Relaxed structures: Pnma ZrGe(110) on I-42d MgSiAs2(110)

2 cells of ZrGe(110) on 2 of MgSiAs2(110), with [1-10] along [1-10]; the film is strained by +3.2% and −1.2% in the plane and −0.2% along its normal. The learned potential PET-MAD placed the film on the substrate, for up to three pairs of terminations. DFT then relaxed up to 6 Å on each side of the interface, with the rest of the substrate held and the rest of the film rigid, and the same atoms of each slab alone.

The interface (44 As, 28 Ge, 22 Mg, 22 Si and 28 Zr atoms), relaxed in r2SCAN+rVV10:
144
Lattice="5.1411 6.5733 0 -8.4044 6.5733 0 0 0 48" pbc="T T F"
As -6.013 7.2 7.113
As 0.76 7.2 7.113
As -1.526 4.167 7.547
As -3.158 10.74 7.547
Mg -5.563 9.635 7.898
Mg 1.209 9.635 7.898
Si -7.908 6.445 7.992
Si -1.135 6.445 7.992
As -0.99 0.911 9.441
As -2.622 7.484 9.441
Mg -5.082 6.581 9.53
Mg 1.69 6.581 9.53
Si -0.794 3.27 9.605
Si -2.426 9.843 9.605
As 1.436 4.006 9.839
As -0.195 10.579 9.839
As -1.932 3.976 11.566
As -3.564 10.549 11.566
Si -4.179 3.285 11.743
Mg -1.65 6.568 11.722
Mg 5.123 6.568 11.722
Si -5.811 9.859 11.743
As -5.971 7.508 11.854
As 0.802 7.508 11.854
As -5.16 4.227 13.657
As 1.613 4.227 13.657
Mg -0.816 3.287 13.807
Si -5.018 6.573 13.807
Si 1.755 6.573 13.807
Mg -2.448 9.86 13.807
As -2.775 7.276 13.958
As 3.998 7.276 13.958
As -6.161 7.276 15.743
As 0.611 7.276 15.743
Si 0 0 15.893
Mg -4.202 3.287 15.893
Mg 2.571 3.287 15.893
Si -1.632 6.573 15.893
As -1.774 4.227 16.044
As -3.405 10.8 16.044
As -0.958 0.94 17.829
As -2.59 7.514 17.829
Si -0.816 3.287 17.98
Mg -5.018 6.573 17.98
Mg 1.755 6.573 17.98
Si -2.448 9.86 17.98
As 1.427 3.99 18.13
As -0.204 10.563 18.13
As -1.959 3.99 19.916
As -3.591 10.563 19.916
Mg 0 0 20.066
Si -4.202 3.287 20.066
Si 2.571 3.287 20.066
Mg -1.632 6.573 20.066
As -5.976 7.514 20.216
As 0.797 7.513 20.216
As -5.16 4.227 22.002
As 1.613 4.227 22.002
Mg -0.816 3.287 22.152
Si -5.018 6.573 22.152
Si 1.755 6.573 22.152
Mg -2.448 9.86 22.152
As -2.775 7.276 22.303
As 3.998 7.276 22.303
As -6.234 7.343 24.047
Mg -4.051 3.214 24.145
As 0.681 7.207 24.144
Si -1.581 6.555 24.217
Si 5.09 6.569 24.237
Mg 2.462 3.354 24.322
As -3.487 10.803 24.304
As -1.65 4.215 24.457
As -2.482 7.511 26.149
Si -2.385 9.853 26.142
As -1.093 0.957 26.154
Mg -4.923 6.715 26.181
As -0.199 10.714 26.192
Si -0.695 3.29 26.427
Mg 1.623 6.383 26.502
As 1.586 3.777 26.767
Mg -7.832 6.763 27.891
As -3.449 10.666 28.089
Si 0.791 9.909 28.168
As -1.961 3.848 28.398
As 0.314 7.606 28.463
Mg -2.401 6.7 28.744
As -5.243 7.08 28.77
Si -5.56 9.571 28.782
Zr 2.563 8.106 29.97
Zr -1.58 11.383 29.993
Ge -0.071 0.529 30.395
Ge -4.173 3.973 30.459
Ge 0.916 5.814 30.529
Ge -3.168 9.178 30.539
Zr 3.521 4.783 31.05
Zr -0.624 8.122 31.123
Zr -5.728 8.116 31.39
Zr -1.574 4.758 31.459
Ge 1.043 3.723 31.946
Ge -3.115 7.006 31.886
Ge -7.361 5.935 32.34
Ge -3.177 2.587 32.378
Zr -0.655 1.72 32.819
Zr -4.853 5.012 32.839
Zr 1.394 6.54 33.236
Zr -2.8 9.835 33.253
Ge 3.914 5.622 33.672
Ge -0.275 8.937 33.711
Ge -0.351 4.499 34.015
Ge -4.545 7.787 33.998
Zr 2.354 3.457 34.488
Zr -1.844 6.76 34.477
Zr -6.953 6.606 34.938
Zr -2.757 3.318 34.952
Ge -0.03 2.28 35.413
Ge -4.232 5.567 35.413
Ge 0.826 7.69 35.737
Ge -3.376 10.976 35.737
Zr 3.359 6.796 36.155
Zr -0.843 10.082 36.155
Zr 0.269 5.103 36.672
Zr -3.933 8.39 36.672
Ge 2.819 4.195 37.119
Ge -1.384 7.482 37.119
Ge -1.506 3.05 37.376
Ge -5.708 6.336 37.376
Zr 1.252 2.02 37.859
Zr -2.95 5.306 37.859
Zr 1.257 8.422 38.368
Zr -2.946 11.708 38.368
Ge 3.98 7.414 38.739
Ge -0.222 10.701 38.739
Ge -0.313 6.285 39.314
Ge -4.515 9.571 39.314
Zr 2.249 5.362 39.546
Zr -1.953 8.649 39.546
Zr -0.833 3.623 39.918
Zr -5.036 6.909 39.918
Ge 1.713 2.748 40.645
Ge -2.489 6.035 40.645
Ge 2.727 8 40.905
Ge -1.476 11.286 40.905
Zr 0.269 0.518 40.959
Zr -3.933 3.805 40.959

The strained slab of Pnma ZrGe(110) alone (28 Ge and 28 Zr atoms), relaxed in r2SCAN+rVV10:
56
Lattice="5.1411 6.5733 0 -8.4044 6.5733 0 0 0 24" pbc="T T F"
Ge 0.154 0.375 6.642
Ge -4.049 3.661 6.642
Zr 2.619 7.86 6.583
Zr -1.583 11.147 6.583
Ge 0.809 5.941 6.931
Ge -3.394 9.228 6.931
Zr 3.575 4.904 7.643
Zr -0.627 8.191 7.643
Zr -1.597 4.749 8.02
Zr -5.799 8.035 8.02
Ge 1.101 3.74 8.259
Ge -3.102 7.026 8.259
Ge -3.18 2.592 8.804
Ge -7.382 5.879 8.804
Zr -0.607 1.707 9.185
Zr -4.809 4.994 9.185
Zr 1.408 6.504 9.698
Zr -2.794 9.791 9.698
Ge 3.973 5.647 10.182
Ge -0.229 8.933 10.182
Ge -0.321 4.475 10.448
Ge -4.523 7.762 10.448
Zr 2.385 3.453 10.916
Zr -1.817 6.74 10.916
Zr -2.722 3.297 11.394
Zr -6.924 6.584 11.394
Ge -0.003 2.269 11.847
Ge -4.205 5.556 11.847
Ge 0.853 7.679 12.17
Ge -3.349 10.965 12.17
Zr 3.386 6.785 12.588
Zr -0.816 10.072 12.588
Zr 0.296 5.092 13.106
Zr -3.907 8.379 13.106
Ge 2.845 4.184 13.553
Ge -1.357 7.471 13.553
Ge -1.479 3.038 13.81
Ge -5.681 6.325 13.81
Zr 1.279 2.009 14.293
Zr -2.924 5.295 14.293
Zr 1.283 8.411 14.802
Zr -2.919 11.697 14.802
Ge 4.007 7.403 15.173
Ge -0.195 10.69 15.173
Ge -0.286 6.274 15.748
Ge -4.488 9.56 15.748
Zr 2.276 5.351 15.979
Zr -1.926 8.638 15.979
Zr -0.807 3.612 16.352
Zr -5.009 6.898 16.352
Ge 1.74 2.737 17.078
Ge -2.462 6.024 17.078
Ge 2.753 7.989 17.339
Ge -1.449 11.275 17.339
Zr 0.296 0.507 17.392
Zr -3.906 3.794 17.392

The strained slab of Pnma ZrGe(110) alone (28 Ge and 28 Zr atoms), relaxed in r2SCAN+rVV10:
56
Lattice="5.1411 6.5733 0 -8.4044 6.5733 0 0 0 25.6" pbc="T T F"
Ge -0.958 1.322 6.984
Ge -5.16 4.608 6.984
Zr -2.543 3.512 7.623
Zr -6.746 6.799 7.623
Zr 1.736 6.84 8.122
Zr -2.467 10.127 8.122
Ge 4.327 5.695 8.151
Ge 0.124 8.982 8.152
Ge 0.088 4.655 8.495
Ge -4.114 7.942 8.494
Zr 2.672 3.748 9.245
Zr -1.53 7.035 9.245
Zr -0.417 2.01 9.641
Zr -4.62 5.297 9.641
Ge -2.066 4.439 10.088
Ge -6.268 7.725 10.088
Ge 3.005 6.498 10.443
Ge -1.197 9.785 10.443
Zr 1.506 8.778 10.854
Zr -2.696 12.065 10.854
Zr 0.555 5.329 11.311
Zr -3.647 8.616 11.311
Ge 3.319 4.316 11.83
Ge -0.883 7.603 11.83
Ge -1.011 3.159 12.109
Ge -5.213 6.446 12.109
Zr 1.526 2.259 12.557
Zr -2.677 5.546 12.557
Zr 3.556 7.127 13.046
Zr -0.646 10.414 13.046
Ge -3.242 2.965 13.491
Ge -7.444 6.252 13.491
Ge 1.781 5.088 13.792
Ge -2.421 8.374 13.792
Zr 0.34 7.356 14.289
Zr -3.863 10.642 14.289
Zr -0.591 3.898 14.751
Zr -4.793 7.185 14.751
Ge 2.095 2.885 15.144
Ge -2.107 6.172 15.144
Ge 2.976 8.246 15.504
Ge -1.226 11.533 15.504
Zr 0.381 0.798 15.953
Zr -3.822 4.085 15.953
Zr 2.478 5.646 16.355
Zr -1.724 8.932 16.355
Ge 0.863 8.015 17.103
Ge -3.339 11.302 17.103
Ge 0.826 3.705 17.446
Ge -3.376 6.992 17.446
Zr -0.82 5.831 17.455
Zr -5.022 9.117 17.455
Zr -1.652 2.631 17.971
Zr -5.854 5.918 17.971
Ge 0.893 1.513 18.636
Ge -3.309 4.8 18.636
